Relaxed structures: P63mc ZnS(0001)A on P-3m1 Er2O2Se(0001)

4 cells of ZnS(0001)A on 4 of Er2O2Se(0001), with [2-1-10] along [11-20]; the film is strained by −0.8% and −0.8% in the plane and +0.5% along its normal. The learned potential PET-MAD placed the film on the substrate, for up to three pairs of terminations. DFT then relaxed up to 6 Å on each side of the interface, with the rest of the substrate held and the rest of the film rigid, and the same atoms of each slab alone.

The interface (24 Er, 24 O, 32 S, 12 Se and 32 Zn atoms), relaxed in r2SCAN+rVV10:
124
Lattice="7.5344 0 0 -3.7672 6.5249 0 0 0 57.6" pbc="T T F"
O 0 2.175 6.898
O 3.767 2.175 6.898
O -1.883 5.437 6.898
O 1.884 5.437 6.898
Er 1.882 1.087 7.482
Er 5.65 1.087 7.482
Er -0.001 4.349 7.482
Er 3.766 4.349 7.482
Se 0 0.002 9.486
Se 3.767 0.002 9.486
Se -1.884 3.264 9.486
Se 1.883 3.264 9.486
Er -0.004 2.174 11.489
Er 3.764 2.174 11.489
Er -1.887 5.436 11.489
Er 1.88 5.436 11.489
O 1.884 1.087 12.081
O 5.651 1.087 12.081
O 0 4.35 12.081
O 3.767 4.35 12.081
O 0 2.175 13.765
O 3.767 2.175 13.765
O -1.884 5.438 13.765
O 1.884 5.438 13.765
Er 1.884 1.087 14.322
Er 5.651 1.087 14.322
Er 0 4.35 14.322
Er 3.767 4.35 14.322
Se 0 0 16.279
Se 3.767 0 16.279
Se -1.884 3.263 16.279
Se 1.884 3.263 16.279
Er 0 2.175 18.236
Er 3.767 2.175 18.236
Er -1.884 5.438 18.236
Er 1.884 5.438 18.236
O 1.884 1.087 18.793
O 5.651 1.087 18.793
O 0 4.35 18.793
O 3.767 4.35 18.793
O 0 2.175 20.477
O 3.767 2.175 20.477
O -1.884 5.438 20.477
O 1.884 5.438 20.477
Er 1.884 1.087 21.023
Er 5.651 1.089 21.038
Er -0.001 4.349 21.038
Er 3.768 4.349 21.038
Se 0.064 0.037 22.992
Se 3.703 0.037 22.993
Se 1.884 3.188 22.992
Se -1.883 3.262 23.03
Er 1.884 5.437 24.74
Er -0.043 2.2 25.045
Er 3.811 2.201 25.042
Er -1.885 5.386 25.041
O 5.654 0.826 25.613
O 0.228 4.474 25.611
O 3.544 4.479 25.607
O 1.885 1.086 25.787
S 5.649 3.263 26.521
Zn 5.654 1.11 27.747
Zn -0.02 4.332 27.748
Zn 1.888 1.083 27.843
Zn 3.797 4.331 27.753
S 1.889 5.432 28.529
S 0.054 2.141 28.69
S 3.721 2.139 28.694
S -1.878 5.493 28.695
Zn 1.89 5.43 30.896
Zn 0.021 2.159 31.008
Zn 3.757 2.158 31.011
Zn -1.877 5.449 31.012
S 1.888 1.081 31.82
S 5.657 1.067 31.762
S 0.017 4.349 31.762
S 3.762 4.349 31.762
Zn 1.889 1.081 34.098
Zn 5.656 1.081 34.098
Zn 0.006 4.343 34.098
Zn 3.773 4.343 34.098
S -1.878 3.256 34.896
S 1.889 3.256 34.896
S -3.762 6.518 34.896
S 0.006 6.518 34.896
Zn -1.878 3.256 37.225
Zn 1.889 3.256 37.225
Zn -3.761 6.518 37.225
Zn 0.006 6.518 37.225
S 1.889 1.081 38.022
S 5.657 1.081 38.022
S 0.006 4.343 38.022
S 3.773 4.343 38.022
Zn 1.889 1.081 40.343
Zn 5.656 1.081 40.343
Zn 0.006 4.344 40.343
Zn 3.773 4.344 40.343
S 0.006 2.169 41.141
S 3.773 2.169 41.141
S -1.878 5.431 41.141
S 1.889 5.431 41.141
Zn 0.006 2.168 43.47
Zn 3.773 2.168 43.47
Zn -1.878 5.431 43.47
Zn 1.889 5.431 43.47
S 1.889 1.081 44.267
S 5.657 1.081 44.267
S 0.006 4.343 44.267
S 3.773 4.343 44.267
Zn 1.9 1.078 46.588
Zn 5.644 1.077 46.588
Zn 3.772 4.346 46.601
Zn 0.004 4.359 46.588
S -1.881 3.259 47.397
S 1.89 3.26 47.398
S -3.763 6.519 47.396
S 0.005 6.521 47.36
Zn 3.769 0 49.709
Zn 0.001 0.426 49.667
Zn -1.505 3.046 49.668
Zn 1.514 3.046 49.669
S 1.922 1.064 50.614
S 5.616 1.065 50.614
S 0.004 4.394 50.614

The strained slab of P63mc ZnS(0001)A alone (32 S and 32 Zn atoms), relaxed in r2SCAN+rVV10:
64
Lattice="7.5344 0 0 -3.7672 6.5249 0 0 0 38.4" pbc="T T F"
S -1.873 3.253 6.981
Zn 5.662 1.342 8.431
Zn -0.219 4.208 8.432
Zn 4.007 4.209 8.431
S 1.894 5.427 8.916
Zn 1.894 1.079 9.371
S -0.002 2.172 9.581
S 3.79 2.172 9.58
S -1.873 5.416 9.58
Zn 1.894 5.427 11.383
Zn -0.024 2.184 11.89
Zn 3.813 2.184 11.889
Zn -1.873 5.387 11.889
S 5.661 0.993 12.546
S 0.083 4.381 12.546
S 3.705 4.381 12.546
S 1.895 1.077 12.607
Zn 1.895 1.075 14.883
Zn 5.663 1.075 14.883
Zn 0.012 4.338 14.883
Zn 3.779 4.338 14.883
S -1.872 3.25 15.681
S 1.895 3.25 15.681
S -3.755 6.513 15.681
S 0.012 6.513 15.681
Zn -1.872 3.25 18.01
Zn 1.896 3.25 18.01
Zn -3.755 6.513 18.01
Zn 0.012 6.513 18.01
S 1.896 1.075 18.807
S 5.663 1.075 18.807
S 0.012 4.338 18.807
S 3.779 4.338 18.807
Zn 1.895 1.075 21.128
Zn 5.663 1.075 21.128
Zn 0.012 4.338 21.128
Zn 3.779 4.338 21.128
S 0.012 2.163 21.926
S 3.779 2.163 21.926
S -1.872 5.426 21.926
S 1.895 5.426 21.926
Zn 0.012 2.163 24.255
Zn 3.779 2.163 24.255
Zn -1.872 5.425 24.255
Zn 1.896 5.425 24.255
S 1.895 1.075 25.052
S 5.663 1.075 25.052
S 0.012 4.338 25.052
S 3.779 4.338 25.052
Zn 1.906 1.072 27.373
Zn 5.65 1.071 27.373
Zn 3.778 4.34 27.386
Zn 0.011 4.354 27.373
S 0.011 6.516 28.145
S -1.875 3.254 28.182
S 1.896 3.255 28.183
S -3.757 6.513 28.181
Zn 0.008 0.421 30.452
Zn -1.499 3.04 30.453
Zn 1.521 3.041 30.454
Zn 0.008 6.52 30.494
S 1.928 1.058 31.399
S 5.622 1.06 31.399
S 0.01 4.388 31.399

The interface (24 Er, 24 O, 32 S, 12 Se and 32 Zn atoms), relaxed in r2SCAN+rVV10:
124
Lattice="7.5344 0 0 -3.7672 6.5249 0 0 0 60.48" pbc="T T F"
O 0 2.175 7.566
O 3.767 2.175 7.566
O -1.883 5.437 7.566
O 1.884 5.437 7.566
Er 1.882 1.087 8.15
Er 5.65 1.087 8.15
Er -0.001 4.349 8.15
Er 3.766 4.349 8.15
Se 0 0.002 10.155
Se 3.767 0.002 10.155
Se -1.884 3.264 10.155
Se 1.883 3.264 10.155
Er -0.004 2.174 12.158
Er 3.764 2.174 12.158
Er -1.887 5.436 12.158
Er 1.88 5.436 12.158
O 1.884 1.087 12.749
O 5.651 1.087 12.749
O 0 4.35 12.749
O 3.767 4.35 12.749
O 0 2.175 14.433
O 3.767 2.175 14.433
O -1.884 5.438 14.433
O 1.884 5.438 14.433
Er 1.884 1.087 14.99
Er 5.651 1.087 14.99
Er 0 4.35 14.99
Er 3.767 4.35 14.99
Se 0 0 16.947
Se 3.767 0 16.947
Se -1.884 3.263 16.947
Se 1.884 3.263 16.947
Er 0 2.175 18.904
Er 3.767 2.175 18.904
Er -1.884 5.438 18.904
Er 1.884 5.438 18.904
O 1.884 1.087 19.461
O 5.651 1.087 19.461
O 0 4.35 19.461
O 3.767 4.35 19.461
O 0 2.175 21.145
O 3.767 2.175 21.145
O -1.884 5.438 21.145
O 1.884 5.438 21.145
Er 1.885 1.089 21.702
Er 5.651 1.089 21.702
Er 0.001 4.351 21.709
Er 3.768 4.35 21.702
Se 0.006 0.007 23.641
Se 3.771 0.019 23.673
Se 1.899 3.26 23.674
Se 5.646 3.261 23.676
Er 0.012 2.177 25.597
Er 1.896 5.449 25.589
Er -1.879 5.453 25.595
Er 3.784 2.19 25.726
O 1.86 1.078 26.197
O 5.712 1.063 26.184
O 0.004 4.356 26.235
O 3.773 4.426 26.178
S 3.938 2.311 28.534
Zn 3.959 0.374 29.924
Zn -1.883 3.307 29.91
Zn 2.268 3.306 29.921
S 0.197 4.508 30.415
Zn 0.2 0.163 30.788
S 5.841 1.255 31.041
S 3.967 4.501 31.037
S 2.091 1.253 31.062
Zn 0.21 4.522 32.894
Zn 5.87 1.255 33.348
Zn 3.978 4.532 33.345
Zn 2.081 1.253 33.362
S 0.207 2.422 34.02
S -1.611 5.569 34.019
S 2.032 5.573 34.015
S 3.977 2.347 34.08
Zn 0.21 2.348 36.363
Zn 3.977 2.348 36.363
Zn -1.674 5.61 36.363
Zn 2.093 5.61 36.363
S 2.093 1.26 37.161
S 5.861 1.26 37.161
S 0.21 4.523 37.161
S 3.977 4.523 37.161
Zn 2.093 1.26 39.481
Zn 5.86 1.26 39.481
Zn 0.21 4.522 39.481
Zn 3.977 4.522 39.481
S 0.21 0.172 40.279
S 3.977 0.172 40.279
S -1.674 3.435 40.279
S 2.093 3.435 40.279
Zn 0.21 0.173 42.608
Zn 3.977 0.173 42.608
Zn -1.674 3.435 42.608
Zn 2.093 3.435 42.608
S 2.094 1.26 43.405
S 5.861 1.26 43.405
S 0.21 4.523 43.405
S 3.977 4.523 43.405
Zn 2.093 1.26 45.726
Zn 5.86 1.26 45.726
Zn 0.21 4.523 45.726
Zn 3.977 4.523 45.726
S 0.21 2.348 46.524
S 3.977 2.348 46.524
S -1.674 5.61 46.524
S 2.093 5.61 46.524
Zn 2.09 5.614 48.844
Zn 0.226 2.34 48.852
Zn 3.958 2.342 48.853
Zn -1.677 5.633 48.853
S 2.093 1.263 49.632
S 5.858 1.281 49.655
S 0.191 4.517 49.654
S 3.989 4.518 49.656
Zn 5.86 0.836 51.919
Zn 0.582 4.744 51.917
Zn 3.602 4.745 51.92
Zn 2.093 1.268 51.973
S 0.246 0.2 52.867
S 3.942 0.199 52.863
S 2.092 3.399 52.869

The strained slab of P63mc ZnS(0001)A alone (32 S and 32 Zn atoms), relaxed in r2SCAN+rVV10:
64
Lattice="7.5344 0 0 -3.7672 6.5249 0 0 0 38.4" pbc="T T F"
S -1.662 5.636 6.991
Zn 0.449 0.067 8.44
Zn 3.763 0.066 8.44
Zn -1.661 3.723 8.439
S 5.872 1.286 8.923
Zn 2.106 3.46 9.344
S 2.107 1.276 9.581
S 0.214 4.552 9.581
S 3.998 4.552 9.58
Zn 5.874 1.283 11.391
Zn 2.106 1.296 11.885
Zn 0.233 4.539 11.885
Zn 3.979 4.539 11.885
S 0.154 2.331 12.54
S 4.059 2.331 12.54
S 2.106 5.712 12.54
S -1.661 5.633 12.605
Zn 0.224 2.368 14.884
Zn 3.991 2.368 14.884
Zn -1.659 5.631 14.884
Zn 2.108 5.631 14.884
S 2.108 1.281 15.682
S 5.875 1.281 15.682
S 0.224 4.543 15.682
S 3.991 4.543 15.682
Zn 2.108 1.281 18.002
Zn 5.875 1.281 18.002
Zn 0.224 4.543 18.002
Zn 3.991 4.543 18.002
S 0.224 0.193 18.8
S 3.991 0.193 18.8
S -1.659 3.456 18.8
S 2.108 3.456 18.8
Zn 0.224 0.193 21.129
Zn 3.992 0.193 21.129
Zn -1.659 3.456 21.129
Zn 2.108 3.456 21.129
S 2.108 1.281 21.926
S 5.875 1.281 21.926
S 0.224 4.543 21.926
S 3.991 4.543 21.926
Zn 2.108 1.281 24.247
Zn 5.875 1.281 24.247
Zn 0.224 4.544 24.247
Zn 3.991 4.544 24.247
S 0.224 2.369 25.045
S 3.991 2.369 25.045
S -1.659 5.631 25.045
S 2.108 5.631 25.045
Zn 0.24 2.361 27.373
Zn 3.973 2.363 27.374
Zn 2.105 5.634 27.365
Zn -1.663 5.653 27.374
S 2.108 1.284 28.153
S 5.872 1.302 28.176
S 0.205 4.537 28.175
S 4.003 4.538 28.177
Zn 5.874 0.857 30.44
Zn 0.597 4.765 30.438
Zn 3.616 4.766 30.441
Zn 2.108 1.288 30.494
S 0.26 0.221 31.388
S 3.956 0.22 31.384
S 2.107 3.419 31.39
